Relaxed structures from a DFT study of these cases:
- an O vacancy near the interface of amorphous Al2O3 on amorphous InGaZnO4
- an O vacancy with added S near the interface of amorphous Al2O3 on amorphous InGaZnO4

They can include metastable forms and reference structures, such as a clean host or a free molecule. Learned potentials proposed many of the starting structures, and made any amorphous part.

A periodic cell (Al52Ga20In20O157SZn20), relaxed in r2SCAN:
270
Lattice="11 0 0 0 11 0 0 0 25.6374" pbc="T T T"
O 7.574 9.471 0.225
Ga 8.287 3.733 0.32
O 0.277 9.906 0.25
In 2.556 3.925 0.503
Zn 6.967 0.248 0.699
Zn 3.562 0.516 0.69
O 5.688 7.176 0.658
Ga 5.682 5.285 1.06
O 8.955 5.312 1.091
In 3.554 7.483 1.093
In 9.408 9.072 1.059
O 5.845 3.212 1.177
In 10.936 6.127 1.185
O 1.374 7.705 1.153
O 3.831 5.355 1.328
O 3.084 2.183 1.643
O 9.069 2.636 1.61
O 3.33 9.797 1.599
Zn 10.97 2.877 1.658
O 0.401 0.956 1.754
Zn 1.457 9.627 1.858
O 0.911 4.456 2.183
O 5.814 0.264 2.346
O 8.767 10.596 2.442
O 9.632 7.525 2.538
Ga 5.761 2.092 2.567
O 6.369 5.529 2.841
Zn 8.428 5.795 2.943
Ga 10.345 0.277 3.082
O 4.249 7.664 3.083
Ga 2.806 1.991 3.432
Zn 8.829 2.835 3.508
O 0.37 9.703 3.5
In 4.234 9.84 3.502
O 1.03 6.681 3.738
O 7.121 2.076 3.831
O 4.558 2.64 3.889
Zn 4.911 4.662 3.901
Ga 1.268 4.829 3.993
Ga 10.719 7.952 3.986
In 7.348 10.896 4.12
O 2.878 0.332 4.159
O 9.365 4.52 4.213
In 6.019 7.293 4.221
O 1.556 2.947 4.328
Zn 2.872 7.054 4.317
O 6.006 9.354 4.436
O 10.048 1.417 4.488
O 3.14 5.104 4.557
O 7.903 6.843 4.952
Zn 1.575 10.17 5.04
O 2.916 8.807 5.118
O 6.122 4.224 5.446
O 8.73 9.992 5.441
Ga 5.716 2.393 5.482
Zn 0.124 2.841 5.67
O 10.614 8.074 5.787
O 0.798 4.837 5.925
In 8.292 4.945 5.913
O 6.584 0.86 5.952
O 4.926 6.787 5.963
In 2.751 3.993 6.396
In 9.741 0.444 6.474
O 4.164 2.307 6.6
In 8.611 8.175 6.567
O 0.784 10.69 6.726
Zn 0.245 6.48 6.753
In 3.848 8.243 6.917
Zn 2.761 0.878 7.118
O 9.77 2.498 7.058
Zn 5.587 5.282 7.106
O 1.51 2.433 7.163
O 4.118 10.343 7.311
O 9.335 6.248 7.369
O 7.446 4.219 7.645
O 1.715 7.623 7.606
In 6.326 10.737 7.66
O 6.977 8.726 7.75
Ga 0.793 9.234 7.883
O 3.973 4.485 8.019
O 8.411 0.319 8.141
In 8.072 2.441 8.492
Ga 4.421 2.657 8.555
O 10.096 9.02 8.616
O 6.059 1.774 8.681
In 0.208 2.971 8.773
Zn 8.34 5.442 8.942
O 5.992 5.999 8.855
O 4.167 8.233 9.016
O 3.332 1.111 9.138
Ga 3.867 10.142 9.231
O 1.94 9.723 9.324
O 10.94 1.083 9.627
O 9.368 3.757 9.613
Zn 2.251 7.588 9.598
In 6.265 7.952 9.616
O 5.694 10.251 9.794
O 1.668 3.883 9.902
Ga 4.685 5.309 10.024
In 9.354 10.853 9.976
Ga 9.953 7.864 10.107
Zn 1.654 0.458 10.155
O 8.303 7.027 10.16
O 4.517 3.444 10.322
O 0.473 6.925 10.35
Zn 6.119 1.105 10.556
O 8.065 1.422 10.612
O 3.198 6.331 10.734
Ga 2.862 3.012 11.097
O 5.699 6.335 11.325
O 9.753 9.32 11.307
In 1.182 5.333 11.498
In 9.196 2.833 11.643
O 2.192 1.411 11.703
O 3.305 9.302 11.771
Zn 7.612 6.305 11.954
Ga 4.255 7.44 11.983
O 10.99 3.634 12.135
O 5.265 1.111 12.244
O 5.789 8.591 12.245
Zn 4.918 10.289 12.442
O 2.658 4.196 12.458
O 8.415 4.643 12.45
O 10.137 1.145 12.847
Ga 0.974 1.317 13.071
Ga 9.789 8.928 13.117
O 8.297 7.762 13.24
S 5.682 4.149 13.317
Ga 2.278 9.101 13.306
O 0.546 8.274 13.427
O 3.28 7.308 13.524
O 0.617 5.596 13.645
Ga 5.983 1.988 13.661
O 7.814 2.289 13.907
Al 0.049 3.981 13.863
Ga 6.718 8.523 13.856
O 1.551 10.78 13.912
Zn 3.61 4.455 14.001
Al 7.981 4.142 14.08
O 6.385 10.292 14.184
O 1.055 2.629 14.364
Al 0.64 6.975 14.649
O 9.506 9.937 14.612
In 9.322 1.058 14.832
O 9.591 3.893 14.89
O 7.537 5.58 15.092
O 3.12 9.248 15.087
Al 3.631 7.531 15.349
O 5.754 7.612 15.274
O 5.367 1.509 15.398
O 4.079 5.755 15.527
O 10.22 7.264 15.633
Al 1.975 10.477 15.652
O 3.101 3.492 15.806
Al 5.841 5.736 15.783
O 1.939 6.815 15.787
Al 6.245 10.991 15.765
Al 1.377 2.546 16.139
Al 8.675 6.525 16.113
Al 9.848 9.004 16.095
O 7.894 0.336 16.311
O 2.292 1.054 16.306
Al 2.42 5.14 16.273
Al 4.623 2.78 16.439
O 0.745 4.295 16.443
O 8.199 8.27 16.402
O 0.489 9.714 16.389
O 10.567 1.906 16.471
Al 9.879 3.613 16.727
O 5.796 4.106 16.68
O 5.548 9.785 16.838
Al 6.514 8.23 16.963
O 8.97 5.174 17.245
O 8.109 2.853 17.262
O 3.957 7.719 17.343
O 6.669 6.384 17.386
Al 7.295 4.376 17.605
O 2.745 10.207 17.702
Al 7.936 1.21 17.839
Al 4.207 9.355 17.887
O 4.31 1.987 17.955
O 2.602 5.262 18.003
O 1.567 2.566 18.131
Al 0.997 9.611 18.099
Al 2.654 1.073 18.175
Al 2.771 6.943 18.427
O 10.319 3.509 18.572
Al 1.131 4.338 18.595
O 1.388 7.988 18.61
O 10.188 9.111 18.559
O 6.5 0.571 18.667
Al 10.914 1.81 18.74
O 6.741 8.507 18.742
O 9.349 0.847 18.819
O 0.879 0.212 18.88
O 0.107 5.781 18.89
Al 9.459 5.067 19.243
Al 7.205 6.796 19.178
O 7.458 4.758 19.338
Al 10.697 7.46 19.303
O 8.939 6.858 19.379
Al 5.133 1.534 19.499
O 4.564 9.369 19.67
Al 9.492 10.31 19.678
Al 6.392 9.983 19.817
O 3.373 0.897 19.902
O 3.469 6.792 20.033
O 1.839 4.28 20.363
O 5.953 6.404 20.383
O 0.453 1.91 20.517
O 6.002 2.816 20.476
O 8.003 10.183 20.53
Al 0.975 0.193 20.769
Al 6.159 4.635 20.8
Al 4.861 7.782 20.803
O 5.592 0.366 20.905
O 2.081 9.772 20.88
O 9.776 4.722 20.967
O 0.125 7.482 21.028
Al 3.769 10.485 20.981
Al 2.943 5.48 21.082
O 10.448 10.357 21.116
Al 1.303 3.03 21.497
O 6.216 8.793 21.496
O 4.374 4.569 21.641
Al 6.608 1.671 21.838
Al 0.07 5.787 21.839
Al 1.68 8.18 21.804
O 3.626 8.29 22.055
O 1.84 6.292 22.2
Al 7.607 9.628 22.162
O 8.274 2.343 22.262
O 7.193 4.856 22.313
Al 8.879 4.2 22.41
O 2.69 2.46 22.512
O 1.004 0.451 22.581
O 0.441 3.99 22.666
O 3.881 10.958 22.783
Al 4.143 3.372 22.927
Al 10.612 10.232 22.908
O 7.005 0.111 23.039
O 9.065 9.075 23.02
O 5.615 2.406 23.141
O 9.789 5.938 23.113
Al 2.474 0.864 23.335
O 0.769 8.848 23.302
O 5.024 6.439 23.601
Al 6.577 5.757 23.717
Al 4.144 7.909 23.67
Al 9.275 7.456 23.784
Al 5.361 10.829 23.764
Al 8.702 1.713 23.882
O 9.995 0.527 24.212
O 9.311 3.537 24.22
O 7.576 7.159 24.21
O 5.356 9.126 24.276
Al 0.092 3.94 24.356
O 4.052 3.472 24.695
O 2.822 8.031 24.793
O 2.152 0.537 24.993
Al 5.708 2.639 25.03
Al 1.039 8.381 25.035
O 6.682 4.598 25.097
O 5.202 0.81 25.246
O 7.501 1.95 25.189
O 0.991 5.154 25.231
O 10.261 7.654 25.248
Al 6.554 8.216 25.218
O 0.585 2.577 25.362
Al 0.444 0.74 25.52

A periodic cell (Al52Ga20In20O157SZn20, charge +4, net moment 2 μB), relaxed in r2SCAN:
270
Lattice="11 0 0 0 11 0 0 0 25.6374" pbc="T T T"
O 7.553 9.48 0.242
Ga 8.301 3.736 0.298
O 0.261 9.92 0.261
In 2.59 3.952 0.496
O 5.666 7.185 0.634
Zn 6.977 0.265 0.719
Zn 3.564 0.519 0.682
Ga 5.707 5.309 1.046
In 9.391 9.089 1.034
O 8.968 5.315 1.074
In 10.933 6.148 1.147
In 3.567 7.495 1.114
O 5.874 3.256 1.167
O 1.388 7.717 1.175
O 3.855 5.359 1.405
O 9.103 2.651 1.604
Zn 10.997 2.923 1.635
O 3.142 2.189 1.671
O 3.276 9.885 1.719
O 0.44 0.993 1.759
Zn 1.41 9.634 1.857
O 0.918 4.51 2.192
O 5.774 0.297 2.404
O 8.71 10.657 2.41
Ga 5.685 2.139 2.535
O 9.575 7.558 2.541
O 6.392 5.622 2.849
Zn 8.418 5.827 2.893
Ga 10.285 0.366 3.01
O 4.278 7.74 3.121
Ga 2.811 2.054 3.442
Zn 8.786 2.944 3.46
O 0.276 9.757 3.474
In 4.212 9.927 3.567
O 7.08 2.178 3.782
Zn 4.901 4.778 3.844
O 0.968 6.761 3.789
O 4.55 2.762 3.894
Ga 1.272 4.922 3.973
Ga 10.624 8.01 3.991
In 7.305 10.955 4.074
O 9.351 4.59 4.236
Zn 2.804 7.174 4.233
O 1.611 3.057 4.347
In 6.026 7.379 4.285
O 2.885 0.491 4.444
O 10.03 1.502 4.442
O 3.157 5.254 4.575
O 5.939 9.457 4.593
O 7.907 6.966 5.03
Zn 1.434 10.174 4.982
O 2.861 8.895 5.115
Ga 5.825 2.546 5.388
O 8.644 10.042 5.449
O 6.167 4.37 5.468
Zn 0.088 2.936 5.578
O 10.625 8.191 5.816
O 6.704 1.035 5.929
O 0.799 4.89 5.934
In 8.28 5.051 5.925
O 5.057 6.916 6.14
In 2.76 4.061 6.311
In 9.67 0.552 6.369
Zn 2.871 0.957 6.503
O 4.245 2.439 6.551
In 8.614 8.261 6.607
Zn 0.258 6.544 6.704
O 0.672 10.769 6.662
In 3.794 8.33 6.886
O 9.757 2.617 7.016
O 1.581 2.433 7.062
Zn 5.69 5.423 7.223
O 4.158 10.506 7.22
O 9.373 6.336 7.385
In 6.367 10.841 7.534
O 1.7 7.693 7.599
Ga 0.718 9.285 7.748
O 7.403 4.439 7.77
O 7.03 8.885 7.883
O 3.982 4.582 7.987
O 8.431 0.435 8.104
Ga 4.418 2.626 8.448
In 8.075 2.559 8.458
O 6.08 1.797 8.616
In 0.257 2.969 8.626
O 10.08 9.07 8.638
Zn 8.545 5.509 8.991
O 4.084 8.411 8.988
Ga 3.771 10.364 9.058
O 1.879 9.848 9.209
O 3.322 1.266 9.281
O 5.867 6.143 9.287
O 9.467 3.808 9.578
Zn 2.21 7.771 9.597
In 6.166 8.16 9.623
Ga 4.343 5.247 9.731
O 10.815 1.284 9.819
O 1.697 3.821 9.873
O 5.511 10.368 9.932
In 9.316 10.872 9.912
Zn 1.503 0.478 10.105
Ga 10.017 7.915 10.124
O 4.552 3.446 10.235
O 8.387 7.019 10.251
O 0.542 6.961 10.385
Zn 6.124 1.288 10.514
O 8.052 1.468 10.603
O 3.246 6.39 10.714
Ga 2.912 2.797 10.956
O 9.802 9.38 11.312
In 1.2 5.248 11.409
In 9.37 2.788 11.534
O 2.143 1.3 11.705
O 3.121 9.2 11.797
Zn 4.728 10.289 11.846
Zn 7.98 6.285 12.025
Ga 4.066 7.514 11.966
O 5.712 8.429 12.027
O 5.21 1.109 12.2
O 5.722 5.77 12.203
O 10.868 3.918 12.291
O 2.848 4.107 12.272
O 8.119 4.421 12.376
S 5.492 4.349 12.717
O 10.113 1.206 12.882
Ga 0.968 1.238 13.105
Ga 9.797 8.951 13.111
O 8.238 7.833 13.2
O 0.519 8.167 13.416
Ga 2.153 9.127 13.37
O 3.313 7.141 13.55
Ga 6.138 1.22 13.728
O 1.075 5.51 13.743
Zn 3.201 5.117 13.773
Ga 6.605 8.531 13.771
O 7.63 2.241 13.978
O 1.455 10.725 14.002
Al 0.194 4.002 14.068
Al 8.022 3.992 14.077
O 6.415 10.348 14.219
O 1.151 2.565 14.307
O 9.524 9.923 14.607
Al 0.692 6.922 14.701
O 9.588 3.823 14.836
In 9.348 1.04 14.883
O 7.425 5.468 14.936
O 3.101 9.175 15.031
O 5.733 7.615 15.207
O 5.355 1.409 15.432
O 4.108 5.681 15.447
Al 3.663 7.505 15.421
O 10.171 7.155 15.524
O 3.092 3.444 15.845
Al 5.832 5.703 15.827
Al 2 10.397 15.752
O 1.983 6.786 15.856
Al 8.601 6.448 16.038
Al 6.249 10.944 15.96
Al 1.438 2.502 16.106
Al 9.847 8.927 16.065
O 0.698 4.261 16.153
O 7.936 0.256 16.337
O 2.311 1.001 16.321
Al 2.405 5.048 16.284
O 8.195 8.213 16.334
O 10.598 1.876 16.425
Al 4.596 2.726 16.432
O 0.487 9.595 16.396
O 5.824 4.04 16.613
Al 9.9 3.572 16.713
O 5.509 9.672 16.841
Al 6.545 8.191 16.975
O 8.932 5.101 17.138
O 8.139 2.762 17.232
O 6.691 6.359 17.309
O 3.975 7.623 17.346
Al 7.314 4.259 17.594
O 2.736 10.108 17.636
Al 7.968 1.147 17.872
Al 4.189 9.262 17.933
O 4.313 1.948 17.96
O 2.559 5.186 18.003
O 1.56 2.572 18.093
Al 0.981 9.549 18.127
Al 2.652 1.04 18.187
Al 2.76 6.864 18.449
O 10.331 3.482 18.537
O 6.486 0.499 18.6
O 1.396 7.928 18.624
O 10.199 9.068 18.59
Al 10.933 1.777 18.743
O 6.776 8.452 18.733
O 0.923 0.193 18.845
O 9.384 0.805 18.827
Al 1.166 4.279 18.752
O 0.119 5.72 18.893
Al 7.225 6.739 19.178
O 7.475 4.713 19.297
Al 9.467 5.017 19.266
O 8.956 6.796 19.339
Al 10.706 7.405 19.319
Al 5.136 1.477 19.501
O 4.572 9.299 19.675
Al 9.5 10.268 19.703
Al 6.398 9.911 19.84
O 3.382 0.823 19.89
O 3.478 6.731 20.044
O 1.875 4.239 20.429
O 5.96 6.347 20.354
O 0.493 1.899 20.492
O 6.019 2.769 20.46
O 8.007 10.164 20.534
Al 1 0.174 20.763
Al 6.154 4.585 20.81
Al 4.877 7.72 20.829
O 5.612 0.317 20.884
O 2.072 9.733 20.859
O 9.79 4.685 20.979
O 0.122 7.439 21.041
Al 3.772 10.411 21.003
Al 2.966 5.457 21.146
O 10.469 10.35 21.118
O 6.246 8.743 21.477
Al 1.313 2.977 21.552
O 4.401 4.535 21.659
Al 6.626 1.633 21.838
Al 1.673 8.162 21.81
Al 0.082 5.76 21.875
O 3.636 8.306 22.044
O 1.853 6.288 22.231
Al 7.617 9.605 22.174
O 8.283 2.329 22.267
O 7.2 4.841 22.303
Al 8.879 4.177 22.421
O 2.711 2.437 22.542
O 1.022 0.459 22.567
O 0.458 3.98 22.68
O 3.898 10.941 22.785
Al 4.163 3.342 22.942
Al 10.625 10.233 22.911
O 7.017 0.096 23.036
O 9.084 9.071 23.025
O 5.624 2.364 23.146
O 9.792 5.916 23.132
Al 2.492 0.836 23.342
O 0.787 8.855 23.306
O 5.035 6.465 23.547
Al 6.583 5.769 23.692
Al 4.15 7.933 23.67
Al 9.285 7.448 23.783
Al 5.376 10.848 23.777
Al 8.714 1.704 23.886
O 10.02 0.533 24.215
O 9.33 3.522 24.227
O 7.582 7.168 24.206
O 5.366 9.14 24.27
Al 0.107 3.946 24.365
O 4.082 3.486 24.707
O 2.845 8.063 24.822
O 2.158 0.512 24.998
Al 5.735 2.65 25.027
Al 1.054 8.398 25.037
O 6.696 4.615 25.079
O 7.515 1.954 25.199
O 1.018 5.164 25.233
O 10.277 7.661 25.25
Al 6.554 8.224 25.205
O 5.22 0.816 25.278
O 0.631 2.592 25.369
Al 0.455 0.755 25.515

A periodic cell (Al52Ga20In20O157SZn20), relaxed in r2SCAN:
270
Lattice="11 0 0 0 11 0 0 0 25.6374" pbc="T T T"
O 7.574 9.484 0.223
O 0.279 9.921 0.244
Ga 8.291 3.745 0.311
In 2.558 3.941 0.496
Zn 6.964 0.261 0.693
Zn 3.561 0.535 0.686
O 5.691 7.189 0.653
Ga 5.684 5.299 1.052
O 8.957 5.325 1.081
In 3.557 7.499 1.088
O 1.377 7.72 1.148
In 9.41 9.089 1.052
O 5.844 3.226 1.171
In 10.939 6.142 1.173
O 3.833 5.37 1.325
O 3.083 2.2 1.641
O 9.073 2.652 1.605
O 3.332 9.818 1.601
O 0.403 0.971 1.748
Zn 10.974 2.893 1.651
Zn 1.459 9.644 1.851
O 0.913 4.473 2.175
O 5.817 0.281 2.345
O 8.77 10.61 2.439
O 9.634 7.539 2.529
Ga 5.764 2.109 2.563
O 6.375 5.546 2.833
Zn 8.432 5.809 2.933
Ga 10.347 0.294 3.077
O 4.256 7.685 3.075
Ga 2.809 2.01 3.431
Zn 8.834 2.854 3.503
O 0.373 9.72 3.493
In 4.236 9.862 3.503
O 1.038 6.699 3.729
O 7.126 2.097 3.825
O 4.562 2.66 3.884
Zn 4.916 4.682 3.891
Ga 1.274 4.849 3.984
Ga 10.724 7.966 3.973
In 7.352 10.917 4.116
O 2.883 0.356 4.174
O 9.372 4.539 4.206
In 6.026 7.314 4.21
O 1.557 2.969 4.32
Zn 2.88 7.071 4.307
O 6.009 9.375 4.436
O 10.054 1.436 4.484
O 3.146 5.123 4.55
O 7.907 6.864 4.946
Zn 1.572 10.179 5.036
O 2.918 8.822 5.109
O 6.131 4.249 5.438
O 8.733 10.02 5.44
Ga 5.721 2.42 5.476
Zn 0.127 2.868 5.662
O 10.618 8.096 5.772
O 6.588 0.887 5.946
O 0.806 4.866 5.92
In 8.302 4.967 5.907
O 4.929 6.806 5.951
In 2.756 4.024 6.395
In 9.75 0.468 6.472
O 4.171 2.344 6.597
In 8.618 8.197 6.554
Zn 0.253 6.512 6.744
O 0.796 10.714 6.726
In 3.858 8.264 6.905
Zn 2.772 0.911 7.08
O 9.774 2.526 7.051
Zn 5.595 5.303 7.093
O 1.515 2.462 7.153
O 4.123 10.368 7.278
O 9.345 6.274 7.362
O 7.456 4.244 7.64
O 1.721 7.658 7.603
O 6.99 8.754 7.743
In 6.34 10.766 7.651
Ga 0.812 9.275 7.9
O 3.978 4.516 8.024
O 8.419 0.347 8.136
In 8.073 2.465 8.492
Ga 4.419 2.687 8.562
O 10.109 9.052 8.615
O 6.059 1.81 8.682
In 0.206 2.989 8.763
O 5.998 6.034 8.833
Zn 8.352 5.464 8.934
O 4.176 8.267 9.009
O 3.336 1.135 9.113
Ga 3.877 10.182 9.186
O 1.961 9.752 9.345
O 10.947 1.094 9.601
O 9.372 3.775 9.619
Zn 2.258 7.592 9.581
In 6.282 7.983 9.607
O 5.693 10.288 9.767
O 1.667 3.89 9.9
Ga 4.691 5.346 9.999
In 9.36 10.876 9.974
Zn 1.671 0.513 10.137
O 8.313 7.05 10.147
Ga 9.958 7.887 10.096
O 4.512 3.483 10.333
O 0.472 6.936 10.328
Zn 6.112 1.119 10.557
O 8.059 1.433 10.604
O 3.214 6.365 10.729
Ga 2.871 3.057 11.134
O 5.716 6.37 11.3
O 9.772 9.339 11.302
In 1.113 5.317 11.466
O 2.198 1.44 11.706
In 9.171 2.837 11.658
Zn 7.618 6.317 11.938
Ga 4.282 7.52 11.932
O 3.303 9.289 11.859
O 10.992 3.592 12.143
O 5.244 1.153 12.239
O 5.822 8.649 12.186
O 8.447 4.674 12.442
O 2.599 4.231 12.488
Zn 4.931 10.329 12.515
O 10.117 1.139 12.835
Ga 0.953 1.376 13.055
Ga 9.773 8.957 13.111
O 8.293 7.784 13.223
Ga 2.186 9.207 13.299
S 5.674 4.218 13.375
O 0.544 8.287 13.429
O 3.466 7.133 13.527
O 0.527 5.632 13.597
Ga 5.932 2.054 13.661
Zn 3.678 5.151 13.672
Ga 6.707 8.524 13.836
O 7.783 2.322 13.867
Al 0.049 3.993 13.87
O 1.519 10.84 13.933
Al 7.987 4.175 14.067
O 6.334 10.287 14.175
O 1.031 2.638 14.377
Al 0.609 6.974 14.65
O 9.502 9.961 14.606
In 9.318 1.102 14.829
O 9.582 3.868 14.885
O 3.068 9.21 15.015
O 7.564 5.608 15.089
O 5.762 7.625 15.266
O 5.351 1.526 15.383
Al 3.656 7.53 15.372
O 4.109 5.762 15.606
O 1.956 6.778 15.715
O 10.211 7.279 15.652
Al 1.973 10.479 15.669
Al 6.227 0.013 15.751
Al 5.867 5.718 15.783
O 3.074 3.475 15.875
Al 1.416 2.57 16.138
Al 9.841 9.024 16.088
Al 8.662 6.545 16.152
O 7.88 0.352 16.285
O 2.29 1.052 16.31
Al 2.459 5.108 16.254
Al 4.603 2.804 16.426
O 0.727 4.307 16.442
O 8.197 8.303 16.405
O 0.486 9.713 16.385
O 10.574 1.904 16.489
Al 9.897 3.617 16.726
O 5.82 4.099 16.688
O 5.534 9.801 16.823
Al 6.512 8.25 16.951
O 8.97 5.169 17.25
O 8.125 2.842 17.266
O 3.942 7.744 17.332
O 6.693 6.405 17.371
Al 7.31 4.352 17.615
O 2.741 10.2 17.671
Al 7.94 1.201 17.83
O 4.326 1.976 17.943
Al 4.211 9.371 17.897
O 2.589 5.281 17.992
O 1.569 2.573 18.137
Al 0.991 9.615 18.096
Al 2.66 1.086 18.166
Al 2.769 6.95 18.422
O 10.321 3.515 18.576
Al 1.127 4.348 18.579
O 1.385 7.992 18.603
O 10.189 9.118 18.562
O 6.509 0.564 18.667
Al 10.917 1.812 18.718
O 6.728 8.518 18.735
O 9.352 0.841 18.81
O 0.888 0.214 18.875
O 0.103 5.79 18.892
Al 9.46 5.072 19.239
Al 7.201 6.805 19.167
O 7.456 4.763 19.338
Al 10.694 7.466 19.3
O 8.935 6.867 19.367
Al 5.139 1.536 19.489
O 4.561 9.378 19.672
Al 9.493 10.314 19.68
Al 6.394 9.991 19.818
O 3.378 0.898 19.892
O 3.471 6.803 20.025
O 1.838 4.291 20.355
O 5.954 6.412 20.375
O 0.451 1.913 20.508
O 6.002 2.823 20.469
O 8.005 10.184 20.532
Al 0.975 0.202 20.762
Al 6.159 4.643 20.793
Al 4.862 7.789 20.8
O 5.595 0.374 20.904
O 2.08 9.779 20.878
O 9.771 4.735 20.966
O 0.121 7.491 21.026
Al 3.768 10.493 20.98
Al 2.942 5.488 21.072
O 10.45 10.364 21.116
Al 1.301 3.038 21.483
O 6.216 8.8 21.496
O 4.375 4.58 21.634
Al 6.608 1.681 21.832
Al 0.071 5.795 21.832
Al 1.679 8.188 21.799
O 3.626 8.3 22.051
O 1.842 6.302 22.192
Al 7.608 9.635 22.163
O 8.273 2.353 22.257
O 7.192 4.866 22.309
Al 8.877 4.208 22.406
O 2.689 2.47 22.503
O 1.004 0.459 22.577
O 0.442 3.998 22.657
O 3.881 10.969 22.781
Al 4.142 3.382 22.919
Al 10.614 10.242 22.905
O 7.008 0.121 23.038
O 9.067 9.085 23.02
O 5.614 2.415 23.136
O 9.794 5.947 23.114
Al 2.474 0.877 23.33
O 0.77 8.857 23.298
O 5.027 6.453 23.598
Al 6.579 5.769 23.711
Al 4.147 7.923 23.665
Al 9.279 7.465 23.78
Al 5.362 10.844 23.76
Al 8.7 1.722 23.876
O 9.995 0.539 24.209
O 9.312 3.547 24.214
O 7.579 7.17 24.205
Al 0.093 3.954 24.346
O 5.359 9.139 24.272
O 4.052 3.485 24.687
O 2.826 8.047 24.79
O 2.153 0.553 24.989
Al 5.708 2.653 25.024
Al 1.042 8.395 25.03
O 6.683 4.609 25.091
O 5.203 0.824 25.243
O 7.501 1.964 25.186
O 0.995 5.168 25.222
O 10.264 7.668 25.245
Al 6.556 8.229 25.212
O 0.587 2.592 25.356
Al 0.444 0.755 25.514
